Relaxed structures from a DFT study of the reaction Si3H8(g) + H* → Si2H5* + SiH4(g) (exchange with a surface group; the molecule's Si atom gives one of its own H atoms to the leaving group, and takes the surface's) at a surface Si atom on H-covered Si(111)

They can include metastable forms, forms that only their symmetry keeps from distorting, and reference structures, such as a clean host or a free molecule. Many lattices were held, and may come from another functional. Learned potentials proposed many of the starting structures, and made any amorphous part.

A slab (26 H and 75 Si atoms), relaxed in r2SCAN+rVV10 with the first 27 atoms held:
101
Lattice="11.5311 0 0 -5.7655 9.9862 0 0 0 32.5" pbc="T T F"
H 0 0 6
H 3.844 0 6
H 7.687 0 6
H -1.922 3.329 6
H 1.922 3.329 6
H 5.765 3.329 6
H -3.844 6.657 6
H 0 6.657 6
H 3.844 6.657 6
Si 0 0 7.49
Si 3.844 0 7.49
Si 7.687 0 7.49
Si -1.922 3.329 7.49
Si 1.922 3.329 7.49
Si 5.765 3.329 7.49
Si -3.844 6.657 7.49
Si 0 6.657 7.49
Si 3.844 6.657 7.49
Si 0 2.219 8.275
Si 3.844 2.219 8.275
Si 7.687 2.219 8.275
Si -1.922 5.548 8.275
Si 1.922 5.548 8.275
Si 5.766 5.548 8.275
Si -3.844 8.877 8.275
Si 0 8.877 8.275
Si 3.844 8.877 8.275
Si 0.003 2.219 10.623
Si 3.845 2.219 10.623
Si 7.689 2.219 10.623
Si -1.92 5.547 10.623
Si 1.923 5.546 10.622
Si 5.767 5.547 10.623
Si -3.841 8.877 10.623
Si 0.001 8.877 10.622
Si 3.845 8.876 10.623
Si 1.925 1.11 11.408
Si 5.767 1.109 11.407
Si 9.612 1.11 11.405
Si 0.002 4.437 11.409
Si 3.845 4.438 11.408
Si 7.69 4.438 11.408
Si -1.919 7.765 11.407
Si 1.923 7.765 11.404
Si 5.768 7.767 11.404
Si 1.928 1.109 13.76
Si 5.769 1.107 13.757
Si 9.613 1.109 13.755
Si 0.004 4.435 13.762
Si 3.846 4.436 13.759
Si 7.693 4.435 13.76
Si -1.918 7.764 13.758
Si 1.925 7.764 13.754
Si 5.769 7.764 13.753
Si -1.917 3.325 14.549
Si 5.77 3.327 14.542
Si -3.84 6.655 14.541
Si 0.005 6.654 14.544
Si 3.848 6.655 14.539
Si -5.761 9.983 14.536
Si -1.916 9.983 14.543
Si 1.927 9.982 14.536
Si 1.926 3.327 14.553
Si -1.917 3.323 16.902
Si 1.927 3.326 16.907
Si 5.77 3.326 16.892
Si -3.843 6.656 16.891
Si 0.005 6.654 16.897
Si 3.848 6.655 16.888
Si -5.761 9.981 16.884
Si -1.916 9.983 16.894
Si 1.927 9.98 16.884
Si -1.922 5.546 17.649
Si 3.85 8.874 17.648
Si 0.005 2.208 17.658
Si 3.853 2.214 17.657
Si 7.69 2.209 17.651
Si 1.93 5.549 17.662
Si 5.768 5.546 17.653
Si -3.84 8.875 17.652
Si 0.008 8.874 17.652
H 7.682 2.19 19.144
H -1.934 5.558 19.143
H 5.761 5.552 19.148
H -3.85 8.879 19.147
H 0.019 8.882 19.147
H 3.85 8.878 19.144
H 0.001 2.18 19.153
H 3.867 2.209 19.152
H 1.941 5.565 19.157
H 0 4.362 20.577
H 7.839 4.384 20.894
H -1.794 7.603 20.997
H 0.503 7.705 21.739
H 8.767 2.329 21.755
Si -0.685 4.75 21.838
Si 8.715 3.801 21.941
Si -0.82 7.075 21.987
H 0.126 4.241 22.979
H 8.119 4.094 23.27
H -1.279 7.452 23.349

A slab (26 H and 75 Si atoms), relaxed in r2SCAN+rVV10 with the first 27 atoms held:
101
Lattice="11.5311 0 0 -5.7655 9.9862 0 0 0 32.5" pbc="T T F"
H 0 0 6
H 3.844 0 6
H 7.687 0 6
H -1.922 3.329 6
H 1.922 3.329 6
H 5.765 3.329 6
H -3.844 6.657 6
H 0 6.657 6
H 3.844 6.657 6
Si 0 0 7.49
Si 3.844 0 7.49
Si 7.687 0 7.49
Si -1.922 3.329 7.49
Si 1.922 3.329 7.49
Si 5.765 3.329 7.49
Si -3.844 6.657 7.49
Si 0 6.657 7.49
Si 3.844 6.657 7.49
Si 0 2.219 8.275
Si 3.844 2.219 8.275
Si 7.687 2.219 8.275
Si -1.922 5.548 8.275
Si 1.922 5.548 8.275
Si 5.766 5.548 8.275
Si -3.844 8.877 8.275
Si 0 8.877 8.275
Si 3.844 8.877 8.275
Si 0.001 2.222 10.623
Si 3.845 2.219 10.621
Si 7.688 2.219 10.622
Si -1.92 5.546 10.624
Si 1.922 5.546 10.624
Si 5.767 5.544 10.623
Si -3.841 8.877 10.623
Si 0 8.876 10.622
Si 3.842 8.877 10.623
Si 1.923 1.111 11.404
Si 5.767 1.109 11.405
Si 9.611 1.112 11.405
Si 0.002 4.439 11.419
Si 3.843 4.436 11.409
Si 7.691 4.436 11.409
Si -1.919 7.764 11.407
Si 1.92 7.765 11.408
Si 5.767 7.765 11.395
Si 5.771 7.761 13.74
Si 1.923 1.109 13.753
Si 5.768 1.108 13.755
Si 9.614 1.114 13.755
Si 0.004 4.439 13.776
Si 3.843 4.43 13.761
Si 7.695 4.433 13.761
Si -1.918 7.764 13.759
Si 1.92 7.766 13.76
Si 3.845 -0.001 14.534
Si 7.693 0.001 14.534
Si 5.77 3.326 14.542
Si -3.842 6.654 14.534
Si 3.848 6.654 14.524
Si 5.768 9.976 14.521
Si -1.916 3.327 14.564
Si 1.924 3.323 14.561
Si 0.002 6.659 14.568
Si 3.841 0.004 16.88
Si 7.696 0.004 16.881
Si -1.912 3.326 16.921
Si 1.925 3.304 16.924
Si 5.77 3.324 16.892
Si -3.843 6.655 16.881
Si -0.02 6.677 16.936
Si 3.859 6.661 16.872
Si 5.77 9.972 16.862
Si 1.923 5.551 17.597
Si -3.842 8.873 17.643
Si 3.849 8.876 17.641
Si 0 2.183 17.667
Si 3.861 2.21 17.673
Si 7.69 2.215 17.66
Si -1.937 5.547 17.682
Si 5.77 5.543 17.651
Si 0.004 8.909 17.656
H 2.302 5.596 19.139
H 5.765 5.555 19.146
H -3.85 8.878 19.138
H 3.863 8.874 19.136
H 0.003 8.966 19.144
H -0.004 2.072 19.153
H 3.883 2.185 19.165
H 7.665 2.195 19.153
H -2 5.578 19.173
H 0.292 4.515 19.431
Si 1.466 4.731 20.37
H 9.541 2.914 20.814
H -0.628 7.319 20.834
H 1.702 7.879 21.026
Si 0.699 6.805 21.275
H 0.045 3.763 21.809
Si -1.452 3.719 21.933
H -1.996 5.093 21.887
H 0.616 6.627 22.752
H -1.772 3.081 23.229

A slab (26 H and 75 Si atoms), relaxed in r2SCAN+rVV10 with the first 27 atoms held:
101
Lattice="11.5311 0 0 -5.7655 9.9862 0 0 0 32.5" pbc="T T F"
H 0 0 6
H 3.844 0 6
H 7.687 0 6
H -1.922 3.329 6
H 1.922 3.329 6
H 5.765 3.329 6
H -3.844 6.657 6
H 0 6.657 6
H 3.844 6.657 6
Si 0 0 7.49
Si 3.844 0 7.49
Si 7.687 0 7.49
Si -1.922 3.329 7.49
Si 1.922 3.329 7.49
Si 5.765 3.329 7.49
Si -3.844 6.657 7.49
Si 0 6.657 7.49
Si 3.844 6.657 7.49
Si 0 2.219 8.275
Si 3.844 2.219 8.275
Si 7.687 2.219 8.275
Si -1.922 5.548 8.275
Si 1.922 5.548 8.275
Si 5.766 5.548 8.275
Si -3.844 8.877 8.275
Si 0 8.877 8.275
Si 3.844 8.877 8.275
Si 0 2.221 10.621
Si 3.845 2.22 10.622
Si 7.689 2.22 10.623
Si -1.921 5.547 10.623
Si 1.922 5.547 10.623
Si 5.767 5.546 10.623
Si -3.843 8.875 10.622
Si 0.002 8.877 10.623
Si 3.845 8.878 10.623
Si 1.922 1.109 11.4
Si 5.767 1.11 11.406
Si 9.611 1.112 11.407
Si 0 4.438 11.41
Si 3.845 4.439 11.407
Si 7.69 4.437 11.41
Si -1.92 7.766 11.406
Si 1.924 7.766 11.405
Si 5.766 7.765 11.406
Si 1.922 1.109 13.748
Si 5.768 1.111 13.756
Si 9.612 1.116 13.758
Si 0 4.438 13.762
Si 3.844 4.44 13.758
Si 7.692 4.437 13.763
Si -1.919 7.767 13.756
Si 1.926 7.766 13.756
Si 5.766 7.763 13.756
Si 3.844 0.002 14.533
Si 7.692 0 14.534
Si 1.924 3.326 14.536
Si 5.767 3.33 14.544
Si -3.841 6.658 14.54
Si 0.005 6.659 14.543
Si -5.763 9.984 14.532
Si -1.919 3.331 14.563
Si 3.845 6.656 14.55
Si 0.005 0.001 16.878
Si 3.841 0.008 16.881
Si 7.695 0.002 16.881
Si -1.919 3.332 16.921
Si 1.923 3.337 16.884
Si 5.766 3.331 16.895
Si -3.843 6.663 16.889
Si 0.007 6.663 16.895
Si 3.843 6.657 16.905
Si -3.841 8.881 17.649
Si 0.002 8.89 17.635
Si 0.011 2.213 17.653
Si 3.843 2.224 17.653
Si 7.683 2.214 17.655
Si 5.773 5.55 17.66
Si -1.917 5.562 17.657
Si 1.921 5.551 17.679
Si 3.85 8.882 17.65
H 0.028 2.173 19.145
H 3.843 2.212 19.148
H 7.651 2.18 19.15
H -3.841 8.883 19.144
H -0.006 8.917 19.128
H 3.859 8.896 19.145
H 5.795 5.546 19.154
H -1.911 5.601 19.152
Si 1.966 5.336 20.017
H 1.136 4.147 20.366
H 3.37 5.029 20.411
H -1.688 3.197 20.535
H 1.946 8.377 20.992
H 7.807 4.399 21.062
H -0.245 7.353 21.089
Si 1.205 7.131 21.31
Si 9.102 3.914 21.598
H -1.63 5.07 22.07
H 8.852 2.995 22.734
H 1.425 6.799 22.742

A slab (26 H and 75 Si atoms), relaxed in r2SCAN+rVV10 with the first 27 atoms held:
101
Lattice="11.5311 0 0 -5.7655 9.9862 0 0 0 32.5" pbc="T T F"
H 0 0 6
H 3.844 0 6
H 7.687 0 6
H -1.922 3.329 6
H 1.922 3.329 6
H 5.765 3.329 6
H -3.844 6.657 6
H 0 6.657 6
H 3.844 6.657 6
Si 0 0 7.49
Si 3.844 0 7.49
Si 7.687 0 7.49
Si -1.922 3.329 7.49
Si 1.922 3.329 7.49
Si 5.765 3.329 7.49
Si -3.844 6.657 7.49
Si 0 6.657 7.49
Si 3.844 6.657 7.49
Si 0 2.219 8.275
Si 3.844 2.219 8.275
Si 7.687 2.219 8.275
Si -1.922 5.548 8.275
Si 1.922 5.548 8.275
Si 5.766 5.548 8.275
Si -3.844 8.877 8.275
Si 0 8.877 8.275
Si 3.844 8.877 8.275
Si 0 2.219 10.622
Si 3.844 2.22 10.623
Si 7.688 2.219 10.623
Si -1.922 5.547 10.622
Si 1.923 5.547 10.623
Si 5.766 5.547 10.624
Si -3.844 8.875 10.622
Si 0.002 8.876 10.623
Si 3.845 8.876 10.623
Si 1.923 1.109 11.403
Si 5.767 1.109 11.405
Si 9.61 1.109 11.406
Si 0.001 4.437 11.406
Si 3.845 4.439 11.41
Si 7.689 4.438 11.409
Si -1.921 7.766 11.403
Si 1.924 7.766 11.408
Si 5.766 7.765 11.409
Si 1.925 1.109 13.752
Si 5.767 1.11 13.754
Si 9.61 1.109 13.758
Si 0.002 4.437 13.757
Si 3.845 4.439 13.762
Si 7.69 4.438 13.76
Si -1.921 7.766 13.753
Si 1.926 7.765 13.76
Si 5.766 7.764 13.761
Si 0.004 0 14.538
Si 7.688 0 14.54
Si -1.919 3.328 14.544
Si 1.924 3.326 14.541
Si 5.768 3.327 14.544
Si -3.84 6.657 14.544
Si 0.001 6.657 14.537
Si -1.919 9.985 14.535
Si 3.846 6.656 14.556
Si 0.009 0.002 16.887
Si 7.687 0.001 16.889
Si -1.919 3.328 16.895
Si 1.926 3.323 16.89
Si 5.768 3.326 16.895
Si -3.838 6.658 16.895
Si -0.001 6.657 16.886
Si 3.848 6.657 16.913
Si -1.916 9.985 16.884
Si 1.917 5.542 17.645
Si 3.849 8.886 17.644
Si 0.004 2.218 17.656
Si 3.847 2.214 17.654
Si 7.691 2.217 17.656
Si -1.917 5.547 17.656
Si 5.776 5.543 17.659
Si -3.836 8.879 17.652
Si 0.002 8.875 17.651
H 3.844 2.199 19.148
H 1.879 5.527 19.138
H -3.825 8.89 19.147
H -0.007 8.878 19.146
H 3.848 8.923 19.137
H 0.007 2.213 19.151
H 7.693 2.213 19.152
H -1.909 5.548 19.151
H 5.796 5.531 19.151
H 3.959 4.492 20.623
H 2.05 7.705 20.625
H 5.796 7.669 20.662
H 1.764 4.231 21.585
H 4.895 9.699 21.602
Si 3.077 4.908 21.74
Si 2.856 7.234 21.781
Si 4.973 8.225 21.766
H 3.695 4.462 23.015
H 2.142 7.63 23.025
H 5.655 7.925 23.051

A slab (26 H and 75 Si atoms), relaxed in r2SCAN+rVV10 with the first 27 atoms held:
101
Lattice="11.5311 0 0 -5.7655 9.9862 0 0 0 32.5" pbc="T T F"
H 0 0 6
H 3.844 0 6
H 7.687 0 6
H -1.922 3.329 6
H 1.922 3.329 6
H 5.765 3.329 6
H -3.844 6.657 6
H 0 6.657 6
H 3.844 6.657 6
Si 0 0 7.49
Si 3.844 0 7.49
Si 7.687 0 7.49
Si -1.922 3.329 7.49
Si 1.922 3.329 7.49
Si 5.765 3.329 7.49
Si -3.844 6.657 7.49
Si 0 6.657 7.49
Si 3.844 6.657 7.49
Si 0 2.219 8.275
Si 3.844 2.219 8.275
Si 7.687 2.219 8.275
Si -1.922 5.548 8.275
Si 1.922 5.548 8.275
Si 5.766 5.548 8.275
Si -3.844 8.877 8.275
Si 0 8.877 8.275
Si 3.844 8.877 8.275
Si 0 2.218 10.623
Si 3.844 2.219 10.623
Si 7.687 2.218 10.623
Si -1.922 5.548 10.623
Si 1.923 5.548 10.622
Si 5.766 5.547 10.623
Si -3.844 8.876 10.623
Si 0 8.877 10.623
Si 3.844 8.876 10.622
Si 1.923 1.108 11.407
Si 5.766 1.108 11.41
Si 9.609 1.108 11.406
Si 0.001 4.437 11.403
Si 3.844 4.438 11.407
Si 7.688 4.438 11.407
Si -1.921 7.767 11.407
Si 1.922 7.767 11.406
Si 5.766 7.766 11.406
Si 1.925 1.107 13.758
Si 5.766 1.107 13.763
Si 9.61 1.107 13.757
Si 0.003 4.435 13.752
Si 3.845 4.436 13.758
Si 7.689 4.436 13.758
Si -1.921 7.767 13.758
Si 1.923 7.766 13.757
Si 5.767 7.764 13.757
Si -1.918 3.327 14.538
Si 1.924 3.327 14.541
Si 5.768 3.327 14.547
Si -3.841 6.655 14.541
Si 0.001 6.653 14.537
Si 3.845 6.655 14.541
Si -5.763 9.983 14.54
Si 1.924 9.984 14.547
Si -1.92 9.984 14.55
Si -1.915 3.329 16.886
Si 1.924 3.327 16.891
Si 5.767 3.329 16.899
Si 0.001 6.649 16.886
Si -3.841 6.655 16.891
Si 3.845 6.655 16.89
Si -5.764 9.983 16.889
Si -1.923 9.984 16.904
Si 1.925 9.982 16.9
Si 7.696 2.22 17.646
Si 0.001 8.865 17.645
Si 0.003 2.215 17.651
Si 3.845 2.22 17.658
Si -1.92 5.545 17.655
Si 1.924 5.545 17.653
Si 5.768 5.55 17.655
Si -3.846 8.871 17.657
Si 3.849 8.872 17.655
H 0.001 2.216 19.147
H 7.719 2.23 19.139
H 1.922 5.547 19.149
H 5.767 5.561 19.15
H 0.007 8.835 19.139
H 3.836 2.233 19.152
H -1.92 5.542 19.151
H -3.859 8.864 19.152
H 3.861 8.866 19.15
H 7.587 0.04 20.631
H 3.872 0.074 20.667
H 5.755 3.283 20.738
H 7.952 3.475 21.714
H -1.041 8.047 21.69
Si 6.805 0.488 21.814
Si 6.627 2.818 21.846
Si -1.097 9.527 21.801
H 7.526 0.037 23.036
H 6.012 3.238 23.131
H -1.789 9.886 23.066

A slab (26 H and 75 Si atoms), relaxed in r2SCAN+rVV10 with the first 27 atoms held:
101
Lattice="11.5311 0 0 -5.7655 9.9862 0 0 0 32.5" pbc="T T F"
H 0 0 6
H 3.844 0 6
H 7.687 0 6
H -1.922 3.329 6
H 1.922 3.329 6
H 5.765 3.329 6
H -3.844 6.657 6
H 0 6.657 6
H 3.844 6.657 6
Si 0 0 7.49
Si 3.844 0 7.49
Si 7.687 0 7.49
Si -1.922 3.329 7.49
Si 1.922 3.329 7.49
Si 5.765 3.329 7.49
Si -3.844 6.657 7.49
Si 0 6.657 7.49
Si 3.844 6.657 7.49
Si 0 2.219 8.275
Si 3.844 2.219 8.275
Si 7.687 2.219 8.275
Si -1.922 5.548 8.275
Si 1.922 5.548 8.275
Si 5.766 5.548 8.275
Si -3.844 8.877 8.275
Si 0 8.877 8.275
Si 3.844 8.877 8.275
Si 0 2.218 10.622
Si 3.845 2.218 10.623
Si 7.688 2.218 10.623
Si -1.922 5.546 10.622
Si 1.923 5.547 10.623
Si 5.766 5.546 10.623
Si -3.844 8.874 10.621
Si 0.001 8.876 10.623
Si 3.844 8.875 10.623
Si 1.923 1.106 11.402
Si 5.767 1.108 11.407
Si 9.61 1.108 11.407
Si 0.001 4.436 11.406
Si 3.845 4.438 11.409
Si 7.689 4.436 11.408
Si -1.921 7.765 11.404
Si 1.924 7.765 11.408
Si 5.766 7.764 11.406
Si 1.925 1.104 13.751
Si 5.768 1.106 13.758
Si 9.611 1.107 13.758
Si 0.002 4.435 13.756
Si 3.847 4.438 13.76
Si 7.692 4.435 13.759
Si -1.921 7.764 13.753
Si 1.926 7.765 13.76
Si 5.768 7.762 13.758
Si -1.917 3.325 14.546
Si 1.925 3.321 14.534
Si 5.77 3.325 14.543
Si -3.84 6.654 14.542
Si 0.001 6.655 14.538
Si -5.762 9.983 14.538
Si -1.919 9.982 14.539
Si 1.925 9.983 14.546
Si 3.848 6.656 14.551
Si -1.916 3.325 16.898
Si 1.926 3.315 16.882
Si 5.771 3.324 16.893
Si -3.839 6.654 16.892
Si -0.001 6.656 16.888
Si 3.851 6.655 16.906
Si -5.761 9.982 16.887
Si -1.919 9.982 16.889
Si 1.925 9.983 16.897
Si 1.921 5.535 17.625
Si 0.007 2.212 17.655
Si 3.849 2.214 17.652
Si 7.693 2.215 17.658
Si -1.918 5.545 17.657
Si 5.774 5.541 17.658
Si -3.841 8.873 17.653
Si 0.001 8.873 17.653
Si 3.85 8.879 17.658
H 3.846 2.213 19.147
H 1.903 5.508 19.119
H -3.844 8.876 19.149
H -0.014 8.878 19.148
H 0.014 2.208 19.15
H 7.691 2.215 19.154
H -1.916 5.55 19.152
H 5.79 5.533 19.153
H 3.864 8.899 19.152
H 3.812 6.489 20.756
H 1.755 7.731 20.75
H 0.031 4.861 21.099
H 2.095 3.617 21.171
Si 2.564 6.75 21.523
Si 1.352 4.755 21.77
H 1.124 4.459 23.208
H 3.869 8.938 23.438
Si 3.116 7.668 23.596
H 3.952 6.71 24.363
H 1.881 7.939 24.373

A slab (22 H and 74 Si atoms), relaxed in r2SCAN+rVV10 with the first 27 atoms held:
96
Lattice="11.5311 0 0 -5.7655 9.9862 0 0 0 32.5" pbc="T T F"
H 0 0 6
H 3.844 0 6
H 7.687 0 6
H -1.922 3.329 6
H 1.922 3.329 6
H 5.765 3.329 6
H -3.844 6.657 6
H 0 6.657 6
H 3.844 6.657 6
Si 0 0 7.49
Si 3.844 0 7.49
Si 7.687 0 7.49
Si -1.922 3.329 7.49
Si 1.922 3.329 7.49
Si 5.765 3.329 7.49
Si -3.844 6.657 7.49
Si 0 6.657 7.49
Si 3.844 6.657 7.49
Si 0 2.219 8.275
Si 3.844 2.219 8.275
Si 7.687 2.219 8.275
Si -1.922 5.548 8.275
Si 1.922 5.548 8.275
Si 5.766 5.548 8.275
Si -3.844 8.877 8.275
Si 0 8.877 8.275
Si 3.844 8.877 8.275
Si 0.001 2.216 10.621
Si 3.846 2.216 10.622
Si 7.689 2.217 10.622
Si -1.922 5.545 10.623
Si 1.924 5.546 10.622
Si 5.767 5.545 10.622
Si -3.842 8.872 10.622
Si 0.002 8.875 10.624
Si 3.846 8.873 10.623
Si 1.924 1.105 11.399
Si 5.768 1.107 11.405
Si 9.611 1.108 11.404
Si 0.001 4.436 11.406
Si 3.846 4.435 11.406
Si 7.69 4.435 11.407
Si -1.918 7.763 11.406
Si 1.924 7.764 11.408
Si 5.767 7.762 11.405
Si 1.924 1.105 13.747
Si 5.77 1.105 13.755
Si 9.612 1.107 13.755
Si 0.003 4.434 13.758
Si 3.846 4.434 13.756
Si 7.691 4.432 13.758
Si -1.917 7.761 13.757
Si 1.926 7.761 13.761
Si 5.769 7.759 13.756
Si -1.918 3.324 14.546
Si 1.924 3.321 14.534
Si 5.769 3.324 14.543
Si 3.848 6.649 14.548
Si -3.839 6.651 14.541
Si 0.005 6.652 14.548
Si -5.761 9.979 14.53
Si -1.921 9.983 14.531
Si 1.928 9.982 14.538
Si 3.843 0.001 16.878
Si -1.917 3.324 16.897
Si 1.924 3.331 16.882
Si 5.769 3.324 16.894
Si 3.846 6.65 16.902
Si -3.838 6.652 16.891
Si 0.004 6.652 16.903
Si -5.758 9.981 16.876
Si 1.929 9.983 16.888
Si 0.007 2.209 17.646
Si 3.844 2.217 17.65
Si -3.839 8.873 17.646
Si 0.001 8.882 17.638
Si 3.853 8.874 17.648
Si 7.691 2.213 17.656
Si -1.918 5.544 17.661
Si 1.924 5.543 17.68
Si 5.774 5.543 17.658
H 0.005 2.179 19.14
H 3.838 2.205 19.146
H -3.841 8.879 19.141
H -0.012 8.911 19.13
H 3.867 8.884 19.143
H 7.687 2.208 19.151
H -1.923 5.544 19.158
H 5.793 5.543 19.153
Si 1.992 5.339 20.018
H 1.172 4.151 20.39
H 3.399 5.039 20.402
H 1.949 8.386 20.982
H -0.227 7.338 21.103
Si 1.227 7.132 21.31
H 1.461 6.804 22.74
